Relaxed structures: I4/mcm Ni2B(110) on P63/mmc Ru(0001)

4 cells of Ni2B(110) on 9 of Ru(0001), with [1-11] along [11-20]; the film is strained by +0.7% and −3.5% in the plane and +1.4% along its normal. The learned potential PET-MAD placed the film on the substrate, for up to three pairs of terminations. DFT then relaxed up to 6 Å on each side of the interface, with the rest of the substrate held and the rest of the film rigid, and the same atoms of each slab alone.

The interface (32 B, 64 Ni and 54 Ru atoms), relaxed in r2SCAN+rVV10:
150
Lattice="8.0975 0 0 -4.0488 7.0126 0 0 0 38.4" pbc="T T F"
Ru 0.001 1.557 6.512
Ru 2.7 1.557 6.512
Ru 5.399 1.557 6.512
Ru -1.349 3.895 6.512
Ru 1.35 3.895 6.512
Ru 4.05 3.895 6.512
Ru -2.698 6.232 6.512
Ru 0.001 6.232 6.512
Ru 2.7 6.232 6.512
Ru 1.35 0.779 8.564
Ru 4.049 0.779 8.564
Ru 6.748 0.779 8.564
Ru 0 3.117 8.564
Ru 2.699 3.117 8.564
Ru 5.399 3.117 8.564
Ru -1.349 5.455 8.564
Ru 1.35 5.455 8.564
Ru 4.049 5.455 8.564
Ru -0.001 1.557 10.716
Ru 2.699 1.557 10.716
Ru 5.398 1.557 10.716
Ru -1.35 3.895 10.716
Ru 1.349 3.895 10.716
Ru 4.048 3.895 10.716
Ru -2.7 6.232 10.716
Ru -0.001 6.232 10.716
Ru 2.699 6.232 10.716
Ru 1.372 0.766 12.864
Ru 4.085 0.758 12.882
Ru 6.756 0.761 12.879
Ru 0.022 3.103 12.863
Ru 2.722 3.102 12.86
Ru 5.422 3.091 12.873
Ru -1.317 5.449 12.873
Ru 1.369 5.456 12.879
Ru 4.058 5.45 12.872
Ru 4.056 3.891 14.943
Ru -0.006 1.546 14.966
Ru 2.725 1.544 14.957
Ru -1.337 3.889 14.954
Ru 1.361 3.913 14.954
Ru -2.69 6.23 14.95
Ru 5.407 1.544 15.059
Ru 0.016 6.235 15.053
Ru 2.703 6.238 15.054
Ru 1.365 0.825 16.985
Ru 0.062 3.095 16.98
Ru 2.667 3.089 16.966
Ru 5.411 3.172 17.034
Ru -1.383 5.419 17.035
Ru 4.122 5.42 17.033
Ru 4.029 0.807 17.181
Ru 6.781 0.795 17.188
Ru 1.382 5.407 17.168
Ni 1.347 2.299 19.115
Ni 5.367 2.231 19.208
Ni -0.766 3.471 19.167
Ni 3.42 3.505 19.168
Ni -0.625 5.841 19.21
Ni 3.285 5.819 19.21
Ni -2.754 6.898 19.155
Ni 1.341 6.98 19.209
Ni 3.336 1.123 20.079
Ni 7.417 1.14 20.087
Ni 1.314 4.616 20.086
Ni 5.385 4.634 20.105
B 1.328 1.119 20.816
B 0.315 2.877 20.82
B 5.375 1.108 20.907
B 4.371 2.873 20.87
B -0.699 4.637 20.86
B 3.349 4.641 20.869
B -1.71 6.386 20.856
B 2.321 6.394 20.909
Ni 2.345 2.879 21.409
Ni 6.39 2.875 21.436
Ni 4.358 6.388 21.432
Ni 0.312 6.386 21.453
Ni 2.344 0.546 22.584
Ni 6.406 0.55 22.614
Ni 0.311 1.711 22.579
Ni 4.347 1.707 22.605
Ni 0.323 4.047 22.586
Ni 4.373 4.051 22.6
Ni -1.72 5.215 22.597
Ni 2.325 5.209 22.606
Ni 2.334 2.877 23.754
Ni 6.391 2.882 23.764
Ni 0.312 6.385 23.77
Ni 4.366 6.388 23.763
B 1.327 1.126 24.354
B 5.376 1.126 24.354
B 0.314 2.879 24.353
B 4.363 2.879 24.353
B -0.697 4.632 24.354
B 3.351 4.632 24.354
B -1.71 6.386 24.353
B 2.339 6.386 24.353
Ni 3.351 1.127 24.951
Ni 7.4 1.127 24.951
Ni 1.326 4.633 24.951
Ni 5.375 4.633 24.951
Ni 1.329 2.298 26.118
Ni 5.378 2.298 26.118
Ni -0.699 3.46 26.118
Ni 3.35 3.46 26.118
Ni -0.695 5.804 26.118
Ni 3.354 5.804 26.118
Ni -2.723 6.967 26.118
Ni 1.326 6.967 26.118
Ni 3.351 1.127 27.286
Ni 7.4 1.127 27.286
Ni 1.327 4.633 27.286
Ni 5.376 4.633 27.286
B 1.326 1.127 27.875
B 5.375 1.127 27.875
B 0.316 2.878 27.877
B 4.364 2.878 27.877
B -0.698 4.633 27.875
B 3.351 4.633 27.875
B -1.709 6.385 27.877
B 2.34 6.385 27.877
Ni 2.342 2.882 28.48
Ni 6.39 2.882 28.48
Ni 0.317 6.389 28.48
Ni 4.366 6.389 28.48
Ni 2.346 0.548 29.619
Ni 6.395 0.548 29.619
Ni 0.31 1.709 29.622
Ni 4.359 1.709 29.622
Ni 0.322 4.054 29.619
Ni 4.371 4.054 29.619
Ni -1.714 5.215 29.622
Ni 2.334 5.215 29.622
Ni 2.338 2.881 30.842
Ni 6.387 2.881 30.842
Ni 0.314 6.387 30.842
Ni 4.363 6.387 30.842
B 1.329 1.128 31.385
B 5.378 1.128 31.385
B 0.315 2.879 31.383
B 4.364 2.879 31.383
B -0.695 4.634 31.385
B 3.353 4.634 31.385
B -1.709 6.385 31.383
B 2.339 6.385 31.383
Ni 3.352 1.128 31.92
Ni 7.401 1.128 31.92
Ni 1.328 4.634 31.92
Ni 5.377 4.634 31.92

The strained slab of I4/mcm Ni2B(110) alone (32 B and 64 Ni atoms), relaxed in r2SCAN+rVV10:
96
Lattice="8.0975 0 0 -4.0488 7.0126 0 0 0 25.92" pbc="T T F"
Ni 1.322 2.292 6.601
Ni 5.37 2.292 6.601
Ni -0.689 3.472 6.6
Ni 3.36 3.472 6.6
Ni -0.703 5.798 6.601
Ni 3.346 5.798 6.601
Ni -2.713 6.979 6.6
Ni 1.336 6.979 6.6
Ni 3.353 1.129 7.511
Ni 7.402 1.129 7.511
Ni 1.329 4.635 7.511
Ni 5.377 4.635 7.511
B 1.329 1.129 8.239
B 5.378 1.129 8.239
B 0.317 2.882 8.233
B 4.365 2.882 8.233
B -0.696 4.635 8.239
B 3.353 4.635 8.239
B -1.708 6.388 8.233
B 2.341 6.388 8.233
Ni 2.341 2.882 8.845
Ni 6.39 2.882 8.845
Ni 0.317 6.388 8.845
Ni 4.365 6.388 8.845
Ni 2.348 0.547 9.979
Ni 6.397 0.547 9.979
Ni 0.309 1.711 9.979
Ni 4.358 1.711 9.979
Ni 0.324 4.053 9.979
Ni 4.373 4.053 9.979
Ni -1.715 5.217 9.979
Ni 2.334 5.217 9.979
Ni 2.341 2.882 11.166
Ni 6.39 2.882 11.166
Ni 0.317 6.388 11.166
Ni 4.365 6.388 11.166
B 1.329 1.128 11.743
B 5.378 1.128 11.743
B 0.317 2.881 11.741
B 4.365 2.881 11.741
B -0.695 4.634 11.743
B 3.354 4.634 11.743
B -1.708 6.387 11.741
B 2.341 6.387 11.741
Ni 3.353 1.129 12.339
Ni 7.402 1.129 12.339
Ni 1.329 4.635 12.339
Ni 5.378 4.635 12.339
Ni 1.332 2.3 13.506
Ni 5.381 2.3 13.506
Ni -0.697 3.462 13.507
Ni 3.352 3.462 13.507
Ni -0.692 5.806 13.506
Ni 3.356 5.806 13.506
Ni -2.721 6.969 13.507
Ni 1.328 6.969 13.507
Ni 3.354 1.129 14.675
Ni 7.402 1.129 14.675
Ni 1.329 4.635 14.675
Ni 5.378 4.635 14.675
B 1.329 1.129 15.264
B 5.377 1.129 15.264
B 0.318 2.88 15.265
B 4.367 2.88 15.265
B -0.696 4.635 15.264
B 3.353 4.635 15.264
B -1.706 6.387 15.265
B 2.342 6.387 15.265
Ni 2.344 2.884 15.868
Ni 6.393 2.884 15.868
Ni 0.32 6.391 15.868
Ni 4.368 6.391 15.868
Ni 2.349 0.549 17.007
Ni 6.397 0.549 17.007
Ni 0.312 1.711 17.01
Ni 4.361 1.711 17.01
Ni 0.324 4.056 17.007
Ni 4.373 4.056 17.007
Ni -1.712 5.217 17.01
Ni 2.337 5.217 17.01
Ni 2.341 2.883 18.231
Ni 6.389 2.883 18.231
Ni 0.316 6.389 18.231
Ni 4.365 6.389 18.231
B 1.331 1.13 18.773
B 5.38 1.13 18.773
B 0.318 2.881 18.771
B 4.366 2.881 18.771
B -0.693 4.636 18.773
B 3.356 4.636 18.773
B -1.707 6.387 18.771
B 2.342 6.387 18.771
Ni 3.354 1.13 19.309
Ni 7.403 1.13 19.309
Ni 1.33 4.636 19.309
Ni 5.379 4.636 19.309

The interface (32 B, 64 Ni and 54 Ru atoms), relaxed in r2SCAN+rVV10:
150
Lattice="8.0975 0 0 -4.0488 7.0126 0 0 0 38.4" pbc="T T F"
Ru 0.001 1.557 6.641
Ru 2.7 1.557 6.641
Ru 5.399 1.557 6.641
Ru -1.349 3.895 6.641
Ru 1.35 3.895 6.641
Ru 4.05 3.895 6.641
Ru -2.698 6.232 6.641
Ru 0.001 6.232 6.641
Ru 2.7 6.232 6.641
Ru 1.35 0.779 8.694
Ru 4.049 0.779 8.694
Ru 6.748 0.779 8.694
Ru 0 3.117 8.694
Ru 2.699 3.117 8.694
Ru 5.399 3.117 8.694
Ru -1.349 5.455 8.694
Ru 1.35 5.455 8.694
Ru 4.049 5.455 8.694
Ru -0.001 1.557 10.845
Ru 2.699 1.557 10.845
Ru 5.398 1.557 10.845
Ru -1.35 3.895 10.845
Ru 1.349 3.895 10.845
Ru 4.048 3.895 10.845
Ru -2.7 6.232 10.845
Ru -0.001 6.232 10.845
Ru 2.699 6.232 10.845
Ru 1.38 0.767 12.983
Ru 4.079 0.758 12.995
Ru 6.749 0.763 12.979
Ru 0.024 3.127 12.985
Ru 2.72 3.114 13.002
Ru 5.421 3.104 13.034
Ru -1.303 5.431 12.987
Ru 1.367 5.438 13.016
Ru 4.059 5.419 12.982
Ru -0.017 1.574 15.002
Ru -2.681 6.19 15.013
Ru 2.727 1.562 15.085
Ru 5.396 1.557 15.144
Ru 2.697 6.218 15.097
Ru -1.35 3.883 15.186
Ru 1.365 3.905 15.166
Ru 4.059 3.868 15.152
Ru 0.025 6.229 15.186
Ru 1.293 0.733 16.936
Ru 6.838 0.762 17.099
Ru 4.101 5.51 17.117
Ru 0.066 3.013 17.159
Ru -1.398 5.536 17.178
Ru 3.956 0.78 17.258
Ru 2.65 3.031 17.269
Ru 5.494 3.137 17.623
Ru 1.392 5.471 17.574
Ni 5.624 0.869 19.1
Ni 1.761 0.966 19.11
Ni -0.475 4.359 19.088
Ni 3.607 4.368 19.105
B -0.393 0.855 19.508
B -1.45 2.594 19.506
B -2.488 4.404 19.511
B 1.561 4.372 19.531
B 0.561 6.112 19.545
B -3.46 6.172 19.513
B 3.683 0.862 19.632
B 2.62 2.691 19.636
Ni 0.559 2.608 20.15
Ni 2.625 6.145 20.148
Ni 4.632 2.629 20.224
Ni -1.465 6.129 20.159
Ni 0.597 0.301 21.308
Ni 6.666 1.457 21.342
Ni -1.451 3.793 21.341
Ni 0.571 4.959 21.332
Ni 4.632 4.98 21.346
Ni 4.644 0.277 21.367
Ni 2.626 1.469 21.372
Ni 2.602 3.812 21.364
Ni 0.584 2.633 22.5
Ni 4.636 2.631 22.533
Ni -1.439 6.135 22.506
Ni 2.614 6.138 22.493
B -0.421 0.877 23.091
B 3.629 0.871 23.113
B -1.436 2.627 23.097
B 2.608 2.639 23.115
B -2.453 4.386 23.095
B 1.591 4.388 23.104
B -3.463 6.145 23.095
B 0.587 6.126 23.107
Ni 1.595 0.877 23.694
Ni 5.654 0.871 23.701
Ni -0.429 4.381 23.698
Ni 3.621 4.393 23.702
Ni -0.424 2.049 24.861
Ni 3.624 2.049 24.861
Ni 1.596 3.212 24.861
Ni 5.645 3.212 24.861
Ni -2.449 5.556 24.861
Ni 1.6 5.556 24.861
Ni -0.428 6.718 24.861
Ni 3.62 6.718 24.861
Ni 1.597 0.879 26.029
Ni 5.646 0.879 26.029
Ni -0.427 4.385 26.029
Ni 3.622 4.385 26.029
B -0.427 0.878 26.626
B 3.621 0.878 26.626
B -1.439 2.631 26.627
B 2.61 2.631 26.627
B -2.452 4.384 26.626
B 1.597 4.384 26.626
B -3.464 6.137 26.627
B 0.585 6.137 26.627
Ni 0.585 2.632 27.224
Ni 4.633 2.632 27.224
Ni -1.44 6.138 27.224
Ni 2.609 6.138 27.224
Ni 0.591 0.297 28.39
Ni 4.639 0.297 28.39
Ni 2.604 1.459 28.391
Ni 6.652 1.459 28.391
Ni -1.434 3.804 28.39
Ni 2.615 3.804 28.39
Ni 0.579 4.965 28.391
Ni 4.628 4.965 28.391
Ni 0.584 2.632 29.524
Ni 4.633 2.632 29.524
Ni -1.44 6.138 29.524
Ni 2.608 6.138 29.524
B -0.429 0.879 30.142
B 3.62 0.879 30.142
B -1.441 2.633 30.142
B 2.608 2.633 30.142
B -2.453 4.385 30.142
B 1.596 4.385 30.142
B -3.465 6.139 30.142
B 0.583 6.139 30.142
Ni 1.598 0.88 30.838
Ni 5.647 0.88 30.838
Ni -0.426 4.387 30.838
Ni 3.623 4.387 30.838
Ni -0.426 2.051 31.764
Ni 3.623 2.051 31.764
Ni 1.596 3.218 31.765
Ni 5.644 3.218 31.765
Ni -2.45 5.557 31.764
Ni 1.599 5.557 31.764
Ni -0.429 6.724 31.765
Ni 3.62 6.724 31.765

The strained slab of I4/mcm Ni2B(110) alone (32 B and 64 Ni atoms), relaxed in r2SCAN+rVV10:
96
Lattice="8.0975 0 0 -4.0488 7.0126 0 0 0 25.92" pbc="T T F"
Ni 1.592 0.873 6.593
Ni 5.641 0.873 6.593
Ni -0.432 4.379 6.593
Ni 3.617 4.379 6.593
B -0.432 0.873 7.143
B 3.617 0.873 7.143
B -2.456 4.379 7.143
B 1.592 4.379 7.143
B -1.444 2.626 7.152
B 2.605 2.626 7.152
B -3.469 6.132 7.152
B 0.58 6.132 7.152
Ni 0.58 2.626 7.691
Ni 4.629 2.626 7.691
Ni -1.444 6.133 7.691
Ni 2.605 6.133 7.691
Ni 0.588 0.291 8.895
Ni 4.637 0.291 8.895
Ni 2.597 1.455 8.895
Ni 6.646 1.455 8.895
Ni -1.436 3.797 8.895
Ni 2.612 3.797 8.895
Ni 0.573 4.961 8.895
Ni 4.621 4.961 8.895
Ni 0.581 2.626 10.042
Ni 4.629 2.626 10.042
Ni -1.444 6.132 10.042
Ni 2.605 6.132 10.042
B -0.432 0.873 10.644
B 3.617 0.873 10.644
B -1.444 2.626 10.647
B 2.605 2.626 10.647
B -2.456 4.379 10.644
B 1.593 4.379 10.644
B -3.468 6.132 10.647
B 0.58 6.132 10.647
Ni 1.593 0.873 11.246
Ni 5.642 0.873 11.246
Ni -0.431 4.379 11.246
Ni 3.617 4.379 11.246
Ni -0.429 2.044 12.408
Ni 3.619 2.044 12.408
Ni 1.591 3.207 12.408
Ni 5.64 3.207 12.408
Ni -2.454 5.55 12.408
Ni 1.595 5.55 12.408
Ni -0.433 6.713 12.408
Ni 3.616 6.713 12.408
Ni 1.593 0.873 13.576
Ni 5.641 0.873 13.576
Ni -0.432 4.38 13.576
Ni 3.617 4.38 13.576
B -0.432 0.872 14.173
B 3.616 0.872 14.173
B -1.444 2.625 14.174
B 2.605 2.625 14.174
B -2.457 4.379 14.173
B 1.592 4.379 14.173
B -3.469 6.132 14.174
B 0.58 6.132 14.174
Ni 0.58 2.627 14.771
Ni 4.629 2.627 14.771
Ni -1.445 6.133 14.771
Ni 2.604 6.133 14.771
Ni 0.586 0.292 15.937
Ni 4.634 0.292 15.937
Ni 2.599 1.453 15.938
Ni 6.647 1.453 15.938
Ni -1.439 3.799 15.937
Ni 2.61 3.799 15.937
Ni 0.574 4.96 15.938
Ni 4.623 4.96 15.938
Ni 0.579 2.626 17.071
Ni 4.628 2.626 17.071
Ni -1.445 6.133 17.071
Ni 2.604 6.133 17.071
B -0.434 0.874 17.689
B 3.615 0.874 17.689
B -1.446 2.628 17.689
B 2.603 2.628 17.689
B -2.458 4.38 17.689
B 1.591 4.38 17.689
B -3.47 6.134 17.689
B 0.578 6.134 17.689
Ni 1.593 0.875 18.385
Ni 5.642 0.875 18.385
Ni -0.431 4.381 18.385
Ni 3.618 4.381 18.385
Ni -0.431 2.046 19.311
Ni 3.618 2.046 19.311
Ni 1.591 3.212 19.312
Ni 5.64 3.212 19.312
Ni -2.455 5.552 19.311
Ni 1.594 5.552 19.311
Ni -0.434 6.719 19.312
Ni 3.615 6.719 19.312
